Relaxed structures: Sc3Zr on amorphous SiO2

The learned potential PET-MAD made the oxide and the electrode by melting and quenching. DFT then relaxed the atoms toward forces of 0.1 eV/Å.

A periodic stack of oxide and electrode (O68Sc37Si34Zr12), relaxed in r2SCAN:
151
Lattice="10.5 0 0 0 10.5 0 0 0 26.0285" pbc="T T T"
O 4.993 0.08 -0.001
O 3.711 8.108 0.013
O 1.71 6.195 0.238
Si 2.119 7.774 0.188
O 6.342 8.358 0.259
O 8.869 9.325 0.351
O 8.26 3.758 0.467
Si 4.898 9.064 0.555
Si 2.699 2.967 0.714
O 6.265 2.124 1.08
Si 7.719 8.476 1.1
O 8.352 6.995 1.442
O 1.602 8.645 1.463
O 1.986 1.792 1.569
Si 7.68 2.717 1.609
O 3.337 4.057 1.726
O 8.682 1.475 1.978
O 4.684 9.163 2.16
O 7.282 9.058 2.557
Si 1.326 9.265 2.949
O 10.29 9.876 2.893
O 7.356 3.472 3.039
Si 8.583 6.576 2.966
Si 9.492 0.776 3.225
Si 1.731 1.654 3.165
Si 3.427 4.103 3.337
O 9.48 5.217 3.349
Si 5.824 9.364 3.277
O 2.172 0.094 3.473
O 0.182 1.82 3.6
O 3.049 5.624 3.747
O 5.976 0.406 3.753
O 4.907 3.739 3.819
O 2.505 2.875 3.9
O 7.224 6.471 3.857
O 9.601 7.49 3.919
O 1.817 8.066 3.954
Si 6.391 3.537 4.339
O 8.502 0.603 4.502
O 5.46 8.493 4.566
Si 9.996 6.074 4.672
Si 2.337 6.726 4.707
Si 6.959 0.714 5.016
O 0.974 5.863 5.203
O 6.619 2.276 5.356
O 6.57 4.701 5.511
Si 7.284 6.169 5.474
O 8.898 5.925 5.896
O 3.058 6.88 6.108
Si 5.625 8.712 6.238
O 6.619 10.18 6.225
O 6.7 7.324 6.419
Sc 2.325 0.424 6.83
Sc 2.073 5.237 7.334
Sc 5.722 3.744 7.552
Sc 3.368 8.079 7.815
Sc 10.429 2.379 7.878
Sc 5.135 0.102 8.184
Sc 9.475 5.921 8.165
Zr 2.992 2.586 8.565
Sc 10.371 9.206 8.936
Sc 6.469 6.864 9.021
Sc 3.79 5.223 9.774
Sc 8.071 3.985 9.918
Zr 0.804 4.074 10.024
Sc 2.446 0.194 10.123
Zr 1.317 6.976 10.159
Sc 5.414 2.225 10.317
Sc 7.332 9.822 10.69
Sc 10.006 1.408 10.751
Sc 4.196 8.196 10.883
Sc 8.809 6.857 11.126
Sc 5.598 4.897 12.037
Sc 2.828 2.82 12.129
Sc 0.541 9.266 12.079
Sc 7.573 2.263 12.609
Sc 4.939 0.302 12.747
Zr 10.098 4.272 12.893
Sc 2.468 6.051 12.862
Sc 6.266 7.85 13.016
Zr 0.376 1.47 13.688
Sc 8.24 10.031 13.858
Sc 10.041 7.155 13.985
Zr 7.606 5.321 14.215
Sc 2.953 8.8 14.222
Sc 5.097 2.926 14.659
Sc 2.03 3.86 15.065
Sc 4.75 6.115 15.12
Zr 8.299 2.29 15.4
Zr 2.754 0.929 15.487
Zr 0.037 9.52 15.804
Sc 5.616 0.022 15.918
Zr 9.69 5.047 16.123
Zr 7.835 7.796 16.057
Sc 1.728 6.8 16.271
Sc 0.431 1.938 16.983
Sc 6.886 4.484 17.059
Sc 3.718 2.736 17.518
Zr 8.335 0.097 17.663
Sc 2.065 9.683 17.977
Sc 9.923 7.998 18.379
O 0.932 8.8 19.685
O 3.447 9.997 19.731
O 7.829 0.607 19.892
O 3.497 2.355 19.925
O 4.738 4.796 20
O 5.015 7.585 20.072
Si 8.385 9.441 20.335
Si 4.648 9.126 20.513
Si 2.996 0.903 20.563
O 5.605 10.441 20.638
O 1.401 0.718 20.671
O 5.941 2.569 20.737
Si 4.528 3.365 20.786
Si 6.682 1.133 20.914
Si 4.924 6.17 20.917
Si 0.665 9.747 20.96
O 9.619 9.983 21.306
O 7.296 8.88 21.537
O 6.199 5.772 21.901
O 3.603 6.203 21.884
O 3.678 0.919 22.049
O 4.027 8.867 21.992
O 3.859 3.678 22.238
O 7.393 1.266 22.378
O 1.273 9.169 22.361
Si 4.087 10.139 22.997
Si 3.531 5.074 23.059
Si 6.859 8.94 23.099
Si 6.211 5.992 23.548
O 5.657 10.048 23.469
O 6.184 7.588 23.646
O 2.107 5.133 23.827
Si 7.524 1.884 23.866
O 8.427 3.227 23.864
O 8.253 9.116 23.889
Si 1.399 9.494 23.923
O 4.795 5.347 24.069
O 2.903 10.141 24.116
O 6.044 2.117 24.496
O 7.446 5.462 24.471
O 0.109 10.316 24.503
O 1.392 8.168 24.831
O 8.285 0.941 24.939
Si 9.064 10.036 24.924
Si 8.574 4.39 24.993
O 10.077 5.053 24.961
Si 1.202 5.054 25.198
O 3.893 2.405 25.834
O 1.545 3.619 25.842
Si 5.321 1.661 25.877

A periodic stack of oxide and electrode (O68Sc37Si34Zr12), relaxed in r2SCAN:
151
Lattice="10.5 0 0 0 10.5 0 0 0 26.4535" pbc="T T T"
O 4.223 0.828 0.161
O 2.01 6.655 0.392
O 3.37 4.443 0.63
O 5.913 9.404 0.877
Si 7.354 8.692 0.97
O 8.573 9.753 1.097
Si 4.889 0.033 1.383
O 0.333 8.421 1.391
O 0.219 0.583 1.784
Si 1.292 7.171 1.77
O 2.376 2.222 1.886
Si 9.951 9.67 1.936
Si 3.206 3.635 2.04
O 3.693 9.794 2.181
O 5.732 1.032 2.323
O 0.41 5.918 2.339
O 7.312 7.742 2.293
Si 0.958 1.78 2.577
O 4.666 3.368 2.645
O 0.139 3.194 2.693
O 2.311 7.721 2.936
O 2.377 4.493 3.145
Si 0.757 4.61 3.249
O 4.885 7.662 3.284
Si 3.597 8.648 3.324
Si 5.368 2.139 3.438
O 9.538 9.409 3.477
Si 6.439 7.949 3.66
O 1.174 1.16 4.07
O 6.698 2.677 4.147
O 6.561 9.422 4.41
O 4.312 1.505 4.495
O 9.726 7.06 4.679
O 0.255 4.788 4.777
O 3.592 9.437 4.766
O 8.162 4.668 4.945
Si 9.823 8.649 4.861
O 6.977 7.174 4.997
Si 9.447 5.592 5.352
O 0.756 9.27 5.362
Si 1.052 0.385 5.472
Si 7.31 3.385 5.469
Si 3.984 0.335 5.564
Si 6.988 8.676 5.907
O 8.705 9.04 6.009
O 2.481 0.716 6.246
O 8.236 2.272 6.244
O 10.364 0.882 6.434
O 6.139 3.596 6.58
O 5.07 0.306 6.75
O 9.343 5.783 6.957
Si 9.538 2.128 7.427
Sc 6.748 1.629 7.848
Sc 4.898 4.415 7.956
Sc 9.409 9.899 7.972
Sc 1.98 1.954 8.193
Sc 7.637 6.689 8.164
Sc 5.33 9.206 8.155
Sc 10.31 4.635 8.356
Sc 2.469 7.188 8.644
Sc 9.63 1.81 10.027
Sc 2.468 4.463 10.04
Zr 5.181 6.681 10.122
Sc 7.25 4.281 10.218
Zr 7.43 9.022 10.235
Sc 1.661 9.993 10.163
Zr 4.334 2.072 10.321
Sc 9.955 7.315 10.263
Sc 6.857 1.305 11.354
Sc 4.62 9.494 11.389
Sc 2.151 7.073 11.705
Sc 10.098 4.603 11.847
Zr 1.778 2.148 12.03
Sc 9.811 9.772 12.121
Sc 4.534 4.463 12.258
Sc 7.317 6.771 12.44
Zr 9.347 1.904 13.293
Zr 7.216 3.934 13.321
Zr 4.519 1.569 13.623
Sc 2.215 9.743 13.637
Sc 7.085 9.751 13.723
Sc 10.148 7.146 13.761
Sc 4.427 7.226 13.803
Zr 1.966 4.845 13.997
Zr 1.613 2.002 15.043
Zr 10.033 9.994 15.213
Sc 9.614 4.314 15.255
Sc 4.867 4.568 15.429
Sc 7.132 1.956 15.482
Sc 1.861 7.377 15.849
Sc 4.853 9.468 15.764
Sc 7.27 7.125 15.874
Zr 2.099 10.097 16.798
Sc 4.278 1.864 16.975
Sc 1.821 4.355 17.084
Sc 9.845 1.567 17.232
Zr 7.347 9.969 17.166
Sc 7.109 4.145 17.643
Sc 4.543 6.889 17.784
Sc 9.857 8.626 17.94
O 0.976 3.936 19.146
Sc 7.392 7.18 19.224
O 3.242 2.534 19.691
O 5.262 6.865 19.773
O 9.326 7.674 19.898
Si 1.71 2.773 20.132
Si 8.044 4.603 20.085
O 5.673 1.615 20.185
O 0.894 9.115 20.191
O 0.963 1.349 20.276
O 4.916 4.346 20.495
Si 4.582 2.802 20.582
Si 0.576 4.856 20.563
O 1.054 6.397 20.644
Si 0.146 7.755 20.814
O 9.525 4.747 20.883
Si 5.469 5.8 20.978
O 7.105 5.704 21.086
Si 0.854 10.467 21.13
O 1.527 3.799 21.411
Si 5.484 0.965 21.695
O 4.714 10.04 21.78
O 9.89 10.441 21.872
O 4.421 2.191 22.104
O 2.088 10.324 22.174
O 4.764 6.1 22.402
O 10.49 8.054 22.43
O 6.82 0.983 22.591
Si 3.468 9.757 22.814
Si 9.671 9.327 23.075
O 3.368 8.182 23.175
O 8.236 8.652 23.434
O 0.504 2.327 23.609
Si 4.383 7.009 23.691
O 5.769 7.739 24.141
O 3.822 0.055 24.162
Si 6.946 1.112 24.217
O 10.163 10.243 24.359
Si 10.032 1.379 24.591
O 8.426 1.704 24.555
Si 7.075 8.576 24.589
O 5.647 1.948 24.738
O 2.95 2.375 24.922
Si 1.41 2.871 24.915
O 3.675 6.109 24.87
O 6.75 10.141 24.853
Si 4.164 1.329 25.096
O 1.539 4.475 25.227
O 0.365 1.996 25.895
Si 2.661 5.432 25.985
O 7.573 7.931 25.997

A periodic stack of oxide and electrode (O68Sc37Si34Zr12), relaxed in r2SCAN:
151
Lattice="10.5 0 0 0 10.5 0 0 0 26.1235" pbc="T T T"
O 0.339 2.066 0.105
O 0.869 5.674 0.212
Si 10.447 6.997 0.467
Si 1.245 9.632 0.459
O 3.352 4.763 0.58
Si 3.463 3.141 0.771
O 5.94 8.835 0.831
O 0.974 8.145 0.972
O 4.871 2.622 1.369
O 1.401 0.215 1.646
Si 0.931 1.779 1.602
O 9.321 6.976 1.614
O 2.255 2.691 1.764
O 6.561 0.587 2.083
Si 6.297 9.473 2.282
Si 5.685 1.886 2.571
O 10.297 2.067 2.717
O 7.663 8.713 2.844
Si 8.816 7.561 3.041
O 4.962 9.352 3.219
O 6.613 3.01 3.291
O 4.672 1.346 3.7
O 8.207 6.246 3.75
O 10.119 7.973 3.991
Si 9.947 2.512 4.245
O 9.93 4.149 4.256
Si 4.298 10.388 4.341
O 2.654 0.128 4.57
O 8.453 2.087 4.818
Si 8.873 5.248 4.828
Si 7.087 3.043 4.851
O 0.625 1.849 5.14
Si 3.564 6.491 5.084
O 7.609 4.466 5.428
O 1.736 6.63 5.384
Si 0.293 7.385 5.381
Si 2.023 1.186 5.643
O 5.754 2.827 5.765
O 4.873 9.968 5.757
O 9.689 6.203 5.878
O 3.112 2.363 6.012
O 3.842 4.928 6.035
Si 4.328 3.41 6.35
O 0.182 8.356 6.671
O 1.758 0.569 7.127
Sc 4.545 8.641 7.186
Sc 2.571 6.461 7.623
O 4.515 3.162 7.978
Sc 9.673 6.931 8.023
Sc 1.144 9.421 8.232
Sc 2.873 1.783 8.518
O 4.47 6.73 8.478
Sc 7.591 9.737 8.701
Sc 6.512 6.797 8.819
Sc 9.759 1.82 8.996
Sc 6.227 2.178 9.021
Si 4.783 10.411 9.322
Sc 4.225 4.735 9.387
Sc 0.989 4.619 9.58
Sc 8.358 4.535 9.697
Sc 4.307 7.687 10.527
Sc 1.139 7.434 10.812
Sc 8.438 7.528 10.898
Zr 9.929 10.122 11.077
Zr 2.782 10.248 11.177
Zr 6.508 10.076 11.403
Zr 8.062 2.256 11.578
Sc 1.076 2.374 11.584
Sc 4.664 2.388 11.72
Zr 6.283 5.131 11.835
Sc 2.898 5.106 12.235
Sc 9.709 5.162 12.382
Zr 3.003 8.051 13.451
Sc 6.474 7.871 13.598
Sc 10.008 8.062 13.711
Zr 4.684 0.178 13.807
Zr 1.331 0.122 13.9
Sc 8.18 0.195 13.954
Sc 6.603 3.094 14.306
Zr 2.848 2.85 14.532
Sc 9.998 3.035 14.499
Sc 4.746 5.559 14.831
Sc 1.157 5.674 15.09
Zr 8.335 5.799 15.281
Sc 4.706 8.513 15.974
Zr 2.978 0.587 16.401
Sc 10.145 0.822 16.424
Sc 1.253 8.497 16.528
Sc 6.332 0.743 16.588
Sc 8.357 8.704 16.712
Zr 8.306 3.322 17.08
Sc 4.712 3.363 17.055
Sc 1.072 3.398 17.253
Sc 3.163 6.146 17.432
Sc 6.309 6.291 17.49
Sc 9.99 6.121 17.974
Si 8.573 0.715 18.342
O 5.989 2.349 18.33
O 10.313 8.349 18.266
Sc 4.407 9.172 18.602
O 10.004 3.873 18.788
Si 6.306 1.66 19.742
O 5.351 0.273 19.911
O 7.84 1.194 19.856
Si 10.405 8.5 19.889
O 0.012 6.849 20.179
Si 10.276 3.698 20.371
O 1.175 4.566 20.633
O 9.073 9.077 20.63
O 1.228 9.085 20.714
O 5.896 2.559 21.042
O 3.905 9.036 20.982
O 0.075 2.289 21.16
Si 1.009 6.054 21.225
O 9.117 4.465 21.271
O 2.407 6.855 21.335
Si 5.182 10.003 21.356
Si 2.473 8.464 21.574
O 6.509 9.116 21.601
Si 8.122 9.24 21.932
O 4.832 0.626 22.458
Si 5.451 2.166 22.546
O 8.271 0.15 22.714
Si 0.49 2.336 22.741
O 0.246 5.981 22.652
Si 9.532 4.884 22.806
O 2.078 2.554 22.89
O 8.542 8.052 22.931
O 4.464 3.269 23.159
O 2.485 8.734 23.163
O 10.139 3.536 23.462
O 6.684 2.046 23.571
O 0.227 1.042 23.657
O 8.382 5.566 23.699
Si 7.557 0.777 24.038
Si 3.057 3.249 23.957
Si 8.414 7.112 24.233
O 2.433 4.704 24.288
O 4.734 8.596 24.546
Si 3.139 8.483 24.64
O 6.741 10.118 24.783
O 7.052 7.474 25.014
O 8.596 1.358 25.111
Si 10.16 1.039 25.176
O 9.693 7.312 25.195
O 2.825 7.032 25.25
O 3.268 2.5 25.394
Si 6.121 8.754 25.359
O 2.558 9.62 25.633
Si 2.36 5.555 25.674
O 10.431 10.046 25.722

A periodic stack of oxide and electrode (O68Sc37Si34Zr12), relaxed in r2SCAN:
151
Lattice="10.5 0 0 0 10.5 0 0 0 25.5591" pbc="T T T"
Si 1.811 2.424 0.21
O 6.647 5.337 0.475
Si 7.877 4.327 0.691
O 3.869 8.866 0.895
O 0.471 2.958 0.974
Si 5.127 5.57 0.977
O 3.048 2.446 1.222
O 8.708 8.985 1.347
O 9.182 4.949 1.413
O 7.38 3.062 1.557
Si 0.045 4.224 1.885
O 4.788 4.308 1.908
O 1.292 5.261 1.895
O 5.046 6.828 1.974
Si 4.042 2.978 2.344
Si 4.026 8.021 2.319
O 5.227 1.894 2.608
O 10.435 7.351 2.563
Si 9.656 8.758 2.635
O 2.576 7.429 2.714
O 0.301 9.92 2.685
Si 6.724 2.45 2.884
Si 1.272 6.538 2.909
O 7.694 1.25 3.353
O 10.274 3.814 3.448
O 4.585 8.805 3.602
O 3.282 3.327 3.737
O 1.933 1.163 3.864
O 8.752 8.837 3.948
Si 0.772 0.052 4.103
O 6.624 3.504 4.144
O 1.139 5.87 4.41
O 10.037 0.971 4.634
Si 8.453 1.042 4.749
Si 2.454 2.395 4.75
Si 0.368 4.498 4.793
Si 5.037 8.884 5.173
O 1.183 9.45 5.167
O 5.08 0.013 5.423
O 6.508 8.26 5.419
Si 8.145 8.484 5.434
O 1.319 3.334 5.48
O 8.572 6.84 5.488
O 7.801 10.374 5.623
Si 6.968 3.345 5.72
O 8.274 2.351 5.772
O 3.31 1.89 6.004
O 9.82 4.638 6.021
O 4.019 8.174 6.197
Si 4.699 1.2 6.399
O 7.209 4.769 6.447
O 5.782 2.47 6.489
Si 8.745 5.78 6.722
O 9.079 8.843 6.821
Sc 0.717 8.938 6.995
Sc 0.003 2.975 7.546
Sc 8.486 0.337 7.569
Si 3.64 7.676 7.83
O 4.601 0.742 7.953
Sc 6.392 5.702 8.32
Sc 8.65 8.171 8.814
Sc 5.638 2.449 8.903
Sc 2.923 4.933 8.968
Sc 5.528 9.649 9.152
Sc 2.903 0.849 9.35
Sc 9.776 5.675 9.489
Zr 0.097 0.357 9.553
Sc 1.714 8.315 9.815
Zr 8.381 2.965 10.089
Sc 4.492 7.047 10.299
Sc 0.717 3.207 10.598
Zr 8.038 10.416 10.583
Zr 5.971 4.451 11.051
Sc 7.233 7.072 11.353
Zr 5.841 1.524 11.692
Zr 3.358 3.132 11.68
Sc 1.768 5.896 11.794
Sc 3.79 9.532 12.004
Zr 9.768 8.28 12.097
Sc 1.227 0.601 12.54
Zr 9.329 4.874 12.514
Sc 8.852 1.718 12.874
Sc 6.848 9.599 13.157
Sc 4.467 5.986 13.447
Zr 1.739 3.592 13.986
Sc 1.565 7.943 14.024
Sc 6.805 3.792 14.084
Sc 4.059 1.611 14.289
Sc 7.989 7.077 14.499
Sc 4.537 8.834 15.04
Sc 9.387 9.942 15.076
Zr 0.053 5.372 15.288
Zr 6.652 1.077 15.528
Sc 1.745 0.078 15.668
Zr 9.638 2.487 15.818
Si 5.649 6.447 15.924
Sc 2.889 6.131 16.191
Sc 5.097 3.679 16.659
Sc 7.871 5.105 16.83
Sc 0.069 7.752 16.825
Sc 7.082 8.841 16.952
Sc 2.071 2.778 17.066
Sc 4.332 0.43 17.413
Sc 7.384 1.997 18.131
Sc 0.093 0.361 18.233
O 6.295 4.139 18.326
Sc 10.384 4.43 18.337
O 8.541 5.213 18.864
O 1.69 3.387 19.034
Si 7.212 4.623 19.562
O 7.536 3.082 20.138
O 0.91 1.113 20.29
Si 1.159 2.72 20.392
O 0.189 9.281 20.402
O 10.127 3.402 20.469
O 6.734 5.637 20.741
O 9.004 1.004 20.831
O 8.758 7.334 20.907
Si 8.81 2.582 21.013
Si 10.357 0.173 21.405
Si 9.945 8.266 21.492
O 1.918 3.173 21.74
Si 7.598 6.581 21.77
O 0.393 7.336 22.443
O 9.444 9.536 22.357
O 8.533 2.983 22.52
O 6.727 7.729 22.522
O 0.597 0.808 22.764
O 8.285 5.614 22.865
O 2.699 5.28 23.018
Si 1.669 4.022 23.093
O 0.1 4.418 23.258
Si 8.998 4.26 23.39
Si 6.431 8.59 23.87
O 5.103 9.597 23.911
Si 0.582 7.689 24.036
O 3.47 7.654 23.97
O 1.327 9.127 24.122
Si 0.711 0.116 24.241
Si 2.921 6.191 24.337
O 2.111 3.316 24.466
O 7.621 9.433 24.479
O 8.437 3.861 24.824
O 1.402 6.537 24.836
O 9.656 7.833 24.777
O 5.796 7.631 25.047
Si 4.402 8.531 24.956
O 9.829 0.022 25.069
O 1.695 0.933 25.209
Si 8.953 9.197 25.327
O 3.939 5.558 25.416

A periodic stack of oxide and electrode (O68Sc37Si34Zr12), relaxed in r2SCAN:
151
Lattice="10.5 0 0 0 10.5 0 0 0 25.9416" pbc="T T T"
Si 0.696 0.469 0.052
Si 0.756 6.004 0.296
O 1.384 1.87 0.583
Si 0.38 3.152 0.775
O 7.427 9.746 0.775
O 4.997 7.853 0.904
O 0.784 4.648 1.202
O 0.967 9.822 1.166
O 0.573 7.232 1.329
Si 5.595 5.001 1.511
O 6.938 5.967 1.766
O 9.802 2.705 1.911
O 4.206 5.715 1.972
Si 1.252 8.493 2.066
Si 4.226 7.339 2.231
O 2.792 8.074 2.313
Si 7.642 9.812 2.377
O 6.118 3.959 2.697
O 9.128 10.386 2.705
O 6.514 0.272 3.044
Si 7.253 5.086 3.125
O 7.554 8.382 3.159
O 8.764 4.631 3.342
Si 9.569 3.246 3.412
O 0.568 8.842 3.51
O 5.07 7.659 3.558
O 0.914 0.963 3.721
Si 10.321 10.259 3.794
O 0.462 3.501 4.204
Si 6.565 7.624 4.206
O 8.732 2.174 4.277
O 6.856 6.002 4.389
Si 6.029 0.467 4.585
O 2.859 2.618 4.596
Si 1.313 2.206 4.725
O 5.316 1.899 4.793
O 5.038 9.8 5.05
O 9.692 10.41 5.327
O 7.317 0.439 5.582
Si 8.693 1.265 5.62
Si 3.972 2.124 5.658
O 6.911 8.042 5.732
O 0.975 1.764 6.234
O 3.46 0.717 6.382
Si 4.401 9.61 6.625
Sc 0.343 6.034 6.848
O 8.842 2.167 6.936
O 4.243 3.071 6.93
Sc 6.018 6.617 7.015
Sc 8.544 8.746 6.956
Sc 1.696 10.364 7.213
O 5.553 0.022 7.543
Sc 0.253 2.715 7.941
Zr 3.229 7.579 8.057
Sc 3.54 4.553 8.15
Sc 7.767 3.373 8.311
Sc 4.615 1.563 8.502
Zr 0.375 8.078 8.871
Sc 8.496 6.328 9.042
Sc 5.809 9.232 9.071
Zr 0.764 5.231 9.674
Si 8.461 9.034 9.693
Sc 10.46 0.375 10.132
Sc 5.473 6.579 10.142
Sc 2.808 9.523 10.152
Zr 7.421 1.109 10.534
Sc 2.173 2.594 10.613
Sc 5.838 3.746 10.719
Sc 9.509 3.192 11.137
Sc 2.85 6.437 11.464
Sc 4.85 0.772 11.884
Sc 10.39 8.009 11.929
Sc 8.102 5.709 12.093
Sc 7.252 8.821 12.103
Zr 1.802 10.369 12.626
Zr 4.474 8.614 12.91
Sc 3.764 3.368 13.027
Sc 9.166 0.737 13.081
Sc 0.81 5.161 13.113
Sc 6.886 2.779 13.421
Zr 5.577 5.828 13.678
Sc 1.061 2.299 14.147
Zr 2.132 7.777 14.463
Zr 8.182 7.514 14.672
Sc 9.109 4.242 14.849
Sc 6.547 10.352 14.784
Zr 3.392 0.189 14.894
Zr 3.078 5.064 15.28
Sc 0.086 9.7 15.33
Zr 5.029 7.861 15.787
Sc 4.949 2.796 15.955
Sc 8.629 1.721 16.248
Sc 0.475 6.245 16.665
Sc 6.98 5.336 16.803
Sc 1.364 2.999 17.145
Sc 7.999 8.731 17.247
Sc 2.533 8.627 17.434
Si 9.428 4.069 17.484
Sc 3.882 5.776 18.123
O 1.828 6.873 18.486
O 8.087 4.548 18.566
O 5.844 5.612 18.83
O 1.724 2.311 18.9
Si 7.149 5.202 19.71
Si 1.676 6.731 20.097
Si 1.415 1.721 20.319
O 2.636 5.405 20.429
O 7.982 6.457 20.367
O 9.325 8.716 20.435
O 2.361 0.376 20.52
O 10.389 1.029 20.451
O 0.179 6.48 20.644
O 2.296 8.143 20.679
O 6.791 4.147 20.893
Si 9.256 7.176 21.059
Si 9.78 10.16 21.133
O 1.785 2.958 21.413
Si 2.087 9.578 21.433
O 4.318 3.605 21.598
Si 2.809 4.227 21.615
O 8.367 0.054 21.801
Si 5.888 3.408 22.006
O 0.553 9.639 22.013
O 6.419 1.858 22.192
O 9.114 7.002 22.675
O 3.048 9.724 22.719
Si 7.683 1.063 22.844
O 2.594 5.147 22.972
O 8.86 2.099 23.302
O 6.085 4.084 23.448
O 1.876 7.716 23.776
Si 2.732 6.337 24.074
Si 2.385 9.249 24.114
O 7.357 0.227 24.206
Si 8.876 6.813 24.281
O 4.271 6.804 24.354
O 7.683 5.745 24.604
O 1.309 10.338 24.632
O 6.087 8.611 24.658
Si 6.831 4.378 24.835
O 8.611 8.326 24.835
Si 9.063 2.312 24.891
O 10.149 6.206 25.077
Si 7.417 9.385 25.134
O 10.24 3.36 25.232
O 3.533 9.169 25.238
Si 4.728 8.075 25.279
O 7.698 3.086 25.364
O 2.19 5.864 25.512
O 9.638 0.922 25.619
O 5.625 4.537 25.924

A periodic stack of oxide and electrode (O68Sc37Si34Zr12), relaxed in r2SCAN:
151
Lattice="10.5 0 0 0 10.5 0 0 0 24.7018" pbc="T T T"
O 9.16 2.73 0.065
Si 6.63 4.657 0.187
O 5.349 9.344 0.292
O 7.862 9.951 0.413
Si 3.807 5.736 0.478
Si 4.04 10.292 0.574
O 5.357 5.467 0.687
Si 0.278 7.054 0.792
O 2.983 4.383 0.901
O 9.17 7.174 0.921
O 0.647 5.472 0.981
O 2.897 9.403 1.246
O 0.895 2.822 1.346
O 7.772 4.926 1.298
Si 9.841 2.375 1.469
O 3.38 6.844 1.549
O 4.293 1.024 1.589
Si 1.539 4.292 1.628
O 9.624 0.802 1.835
Si 8.209 10.481 1.912
Si 8.306 6.29 1.959
O 1.037 7.851 1.989
Si 2.635 8.124 2.169
O 7.088 1.051 2.397
O 7.029 7.117 2.5
O 9.203 3.265 2.684
Si 4.222 1.848 2.942
O 5.415 3.011 2.895
O 8.244 9.335 3.064
O 9.348 6.056 3.193
O 1.615 4.344 3.293
O 2.692 2.028 3.425
Si 6.477 1.929 3.602
Si 7.226 8.208 3.687
O 3.188 8.398 3.653
O 5.827 8.879 4.088
O 5.107 1.123 4.215
Si 1.683 3.038 4.269
Si 9.068 3.223 4.29
O 7.697 2.363 4.572
O 0.085 2.63 4.721
Si 9.162 6.237 4.796
Si 4.393 8.409 4.776
O 7.955 7.372 4.921
O 8.769 4.607 5.152
O 4.664 6.959 5.378
O 2.333 2.893 5.74
O 10.361 6.58 5.762
O 3.937 9.518 5.897
Sc 3.851 1.15 6.175
Sc 5.346 5.838 6.831
Sc 0.589 2.14 7.076
Sc 0.81 6.447 7.53
Zr 2.98 3.978 7.579
Sc 8.54 4.511 7.585
Sc 3.285 8.913 7.812
Sc 7.736 7.815 8.31
Zr 5.406 2.774 8.526
Si 3.628 6.364 8.727
Sc 5.946 0.03 8.768
Sc 0.117 9.764 9.056
Sc 2.778 1.348 9.238
Sc 8.445 2.032 9.503
Sc 0.546 3.9 9.625
Sc 6.53 5.212 9.859
Zr 5.257 8.076 10.235
Sc 1.79 7.401 10.336
Sc 9.382 6.375 10.415
Sc 3.527 4.346 10.654
Sc 8.098 9.606 10.983
Sc 0.201 1.191 11.513
Sc 5.771 1.595 11.498
Sc 3.016 9.93 11.678
Zr 8.938 3.862 12.287
Zr 3.919 6.864 12.577
Zr 1.238 5.294 12.729
Sc 7.317 6.863 12.677
Sc 5.734 4.347 12.913
Sc 2.682 2.363 12.974
Sc 0.051 8.472 12.958
Sc 5.693 9.447 13.356
Zr 8.156 1.111 13.642
Zr 0.358 0.514 14.608
Sc 5.359 1.767 14.706
Zr 9.629 6.111 14.71
Zr 3.124 10.228 14.808
Sc 0.212 3.384 15.004
Sc 3.291 4.489 15.011
Sc 2.295 7.365 14.998
Zr 8.14 8.693 15.116
Sc 7.629 3.91 15.227
Sc 5.56 6.815 15.392
Zr 0.069 8.601 16.298
Sc 8.639 0.85 16.717
Sc 5.82 9.886 16.764
Sc 1.92 1.514 17.063
Sc 1.048 5.747 17.417
Sc 2.82 9.067 17.767
O 6.757 0.778 17.942
Sc 7.985 7.747 18.364
O 2.767 0.438 18.767
O 8.94 1.41 18.752
Si 5.343 8.301 18.867
Si 0.042 1.613 19.168
O 6.173 6.764 19.166
Si 7.416 1.292 19.329
O 4.655 2.11 19.522
O 1.408 5.226 19.534
O 7.041 2.795 19.809
Si 3.324 1.329 19.983
O 10.373 3.056 20.094
O 5.195 4.633 20.198
O 8.098 8.425 20.226
O 0.139 0.446 20.376
O 2.377 2.6 20.416
Si 5.575 3.089 20.414
O 5.526 8.963 20.412
Si 1.26 3.75 20.455
O 7.271 0.373 20.646
Si 6.12 5.906 20.558
O 7.629 5.441 20.965
Si 1.608 6.081 20.989
Si 7.007 9.3 21.019
O 3.075 6.691 21.085
O 3.715 0.466 21.28
O 0.577 7.249 21.355
O 1.447 4.664 21.806
O 5.492 6.683 21.838
Si 0.155 0.152 21.946
O 5.405 2.808 22.01
Si 4.015 7.094 22.346
Si 8.336 5.423 22.432
O 9.751 9.367 22.411
O 1.583 10.059 22.379
Si 3.163 10.138 22.534
O 7.84 2.268 22.6
O 9.441 4.236 22.627
Si 10.229 7.828 22.634
O 10.346 1.559 22.734
O 8.964 6.857 22.748
O 3.802 8.657 22.66
O 6.951 9.121 22.673
Si 9.275 2.699 23.148
Si 6.353 2.282 23.203
O 7.144 5.223 23.483
O 6.034 0.793 23.638
O 3.569 6.228 23.651
O 3.453 0.413 23.915
O 0.619 7.622 24.005
Si 6.608 9.859 24.07
O 6.228 3.128 24.582
